Relaxed surfaces of ZrTaSi (I4/mmm)

Miller indices refer to the conventional cell with roughly a = 3.9 Å, c = 14.1 Å. A slab's termination, or an adsorbate's site, needn't be the most stable one. Unless it was free, the lattice is the bulk crystal's, which may come from another functional.

A (104) slab (16 Si, 16 Ta and 16 Zr atoms), relaxed in r2SCAN with the first 22 atoms held:
48
Lattice="3.842 0 0 0 21.2986 0 0 0 27.1226" pbc="T T F"
Si 1.921 15.351 11.49
Ta 1.921 7.437 11.566
Ta 1.921 18.087 11.566
Si 1.921 20.822 11.642
Zr 1.921 10.635 12.125
Zr 0 13.503 12.338
Si 0 3.316 12.82
Ta 0 6.051 12.896
Ta 0 16.701 12.896
Si 0 8.787 12.972
Zr 0 19.899 13.455
Zr 1.921 1.467 13.668
Ta 1.921 4.665 14.226
Si 1.921 12.579 14.15
Ta 1.921 15.314 14.226
Si 1.921 18.05 14.302
Zr 1.921 7.863 14.785
Zr 0 10.73 14.998
Si 0 0.544 15.48
Ta 0 3.279 15.556
Si 0 6.014 15.633
Ta 0 13.928 15.556
Si 0 8.963 7.592
Zr 1.921 7.276 8.419
Ta 1.921 10.296 8.768
Si 1.921 18.118 8.93
Zr 1.921 13.416 9.581
Zr 0 16.3 9.731
Si 0 6.131 10.125
Ta 0 19.446 10.127
Si 0 11.604 10.241
Ta 0 8.925 10.261
Zr 0 1.338 10.962
Zr 1.921 4.237 11.076
Zr 0 17.139 16.069
Zr 1.921 20.086 16.27
Si 1.921 9.768 16.78
Ta 1.921 1.875 16.917
Ta 1.921 12.473 16.851
Si 1.921 15.25 17.013
Zr 1.921 5.045 17.421
Zr 0 8.012 17.592
Ta 0 0.452 18.053
Ta 0 11.045 18.233
Si 0 3.178 18.288
Zr 0 14.096 18.715
Ta 1.921 9.602 19.365
Si 1.921 12.343 19.593

A (217) slab (32 Si, 32 Ta and 32 Zr atoms), relaxed in r2SCAN:
96
Lattice="9.5533 0 0 -1.5451 17.1125 0 0 0 25.6519" pbc="T T F"
Si 1.434 0.062 7.618
Ta 8.231 0.794 7.696
Si 0.772 8.551 7.669
Zr 1.991 6.235 8.113
Zr 1.135 14.819 8.072
Ta 7.478 15.484 8.193
Ta 8.496 6.842 8.424
Si 6.595 4.968 8.737
Zr 5.325 7.397 8.74
Si 5.753 13.481 8.716
Zr 4.527 15.975 8.691
Ta 9.126 4.173 8.805
Si 1.363 12.186 8.821
Si 2.197 3.627 8.853
Ta 8.338 12.962 8.893
Zr 3.544 1.12 9.219
Zr 2.784 9.69 9.203
Ta -0.486 10.244 9.227
Ta 0.378 1.663 9.454
Zr 6.788 2.335 9.833
Zr 6.007 10.924 9.827
Si 7.324 8.47 10.137
Ta -0.397 16.278 10.226
Si 6.506 16.987 10.159
Si 3.11 7.196 10.333
Ta 0.462 7.944 10.33
Si 2.297 15.724 10.302
Zr 4.332 4.697 10.423
Zr 3.52 13.216 10.387
Ta 1.083 5.303 10.778
Ta 0.418 13.785 10.903
Zr 7.586 5.917 11.221
Zr 6.782 14.411 11.185
Ta 1.047 11.139 11.324
Si 8.027 11.899 11.324
Ta 1.894 2.763 11.445
Si 8.797 3.38 11.351
Si 4.584 2.145 11.558
Si 3.818 10.703 11.551
Zr 5.148 8.275 11.883
Zr 4.325 16.79 11.887
Ta 2.706 0.281 12.192
Ta 2.073 8.826 12.357
Zr 9.107 0.824 12.526
Zr 8.321 9.38 12.541
Ta 2.692 6.233 12.798
Si 0.089 6.94 12.801
Si -0.715 15.455 12.773
Si 5.351 5.666 12.879
Si 4.547 14.18 12.851
Ta 1.944 14.888 12.854
Zr 6.627 3.184 13.126
Zr 5.868 11.741 13.111
Ta 2.563 12.295 13.295
Ta 3.474 3.727 13.46
Zr 0.31 4.331 13.765
Zr -0.512 12.846 13.769
Si 1.597 1.863 14.094
Si 0.818 10.418 14.101
Ta 4.287 1.246 14.207
Si 6.937 0.628 14.301
Si 6.162 9.222 14.328
Ta 3.589 9.981 14.328
Zr 6.603 15.204 14.43
Zr 7.407 6.71 14.466
Ta 4.217 7.336 14.749
Ta 3.552 15.818 14.874
Zr 0.304 16.424 15.229
Si 2.338 5.397 15.349
Zr 1.115 7.905 15.265
Ta 4.174 13.177 15.322
Si 1.526 13.925 15.319
Ta 5.033 4.843 15.426
Si 7.683 4.134 15.493
Si 6.865 12.651 15.515
Zr 8.946 1.674 15.819
Zr 8.182 10.196 15.825
Ta 5.803 2.345 16.198
Zr 2.637 2.889 16.432
Ta 5.121 10.877 16.425
Zr 1.852 11.431 16.448
Si 3.983 0.381 16.799
Ta 5.851 8.158 16.759
Si 3.272 8.934 16.831
Ta 5.063 16.948 16.846
Si 8.435 7.64 16.935
Zr -0.69 13.724 16.912
Si 7.594 16.152 16.915
Zr 0.108 5.146 16.961
Ta 5.693 14.279 17.228
Ta 6.711 5.637 17.459
Zr 2.644 14.886 17.539
Zr 3.501 6.302 17.58
Ta 7.502 3.214 17.956
Si 4.747 3.947 18.034
Si 3.863 12.57 17.983

A (219) slab (18 Si, 18 Ta and 18 Zr atoms), relaxed in r2SCAN with the first 23 atoms held:
54
Lattice="8.591 0 0 -2.5773 10.6839 0 0 0 26.1211" pbc="T T F"
Si 4.296 5.583 11.057
Zr 6.873 6.666 11.167
Ta 3.436 2.994 11.282
Zr 6.014 10.007 11.397
Si 2.577 0.406 11.507
Ta 6.014 3.616 11.875
Si 0.859 6.826 12.243
Zr 3.436 7.909 12.352
Ta 0 4.238 12.468
Zr 5.155 0.566 12.583
Si 7.732 1.649 12.692
Ta 2.577 4.859 13.061
Si 6.014 8.07 13.429
Zr 0 9.152 13.538
Ta 5.155 5.481 13.653
Zr 1.718 1.81 13.769
Si 4.296 2.893 13.878
Ta -0.859 6.103 14.246
Si 2.577 9.313 14.615
Zr 5.155 10.396 14.724
Ta 1.718 6.725 14.839
Zr 6.873 3.053 14.955
Si 0.859 4.136 15.064
Si 6.039 1.73 7.513
Zr -0.09 2.753 7.834
Ta 2.583 9.851 7.93
Ta 5.091 10.443 8.358
Si 2.538 3.01 8.642
Ta 1.665 0.42 8.941
Zr 5.146 4.05 8.892
Si -1.712 8.583 9.125
Zr 4.274 7.636 9.199
Ta 4.287 1.1 9.461
Si -0.857 4.317 9.859
Zr 1.759 5.387 10.022
Ta 6.869 1.696 10.134
Zr 0.857 8.82 10.231
Si 3.425 9.851 10.387
Ta 0.856 2.345 10.702
Ta 4.298 7.339 15.372
Si -0.79 10.573 15.769
Zr 4.396 0.892 15.871
Ta -1.722 8.056 15.993
Zr 3.405 4.359 16.085
Si 6.021 5.41 16.25
Ta 0.85 8.664 16.72
Zr 0.898 2.122 16.913
Si 6.998 1.085 17.043
Ta 3.628 9.255 17.126
Zr 0.003 5.689 17.228
Si 2.613 6.74 17.452
Ta -2.316 9.959 17.793
Zr 5.252 6.982 18.294
Si -0.883 7.912 18.581
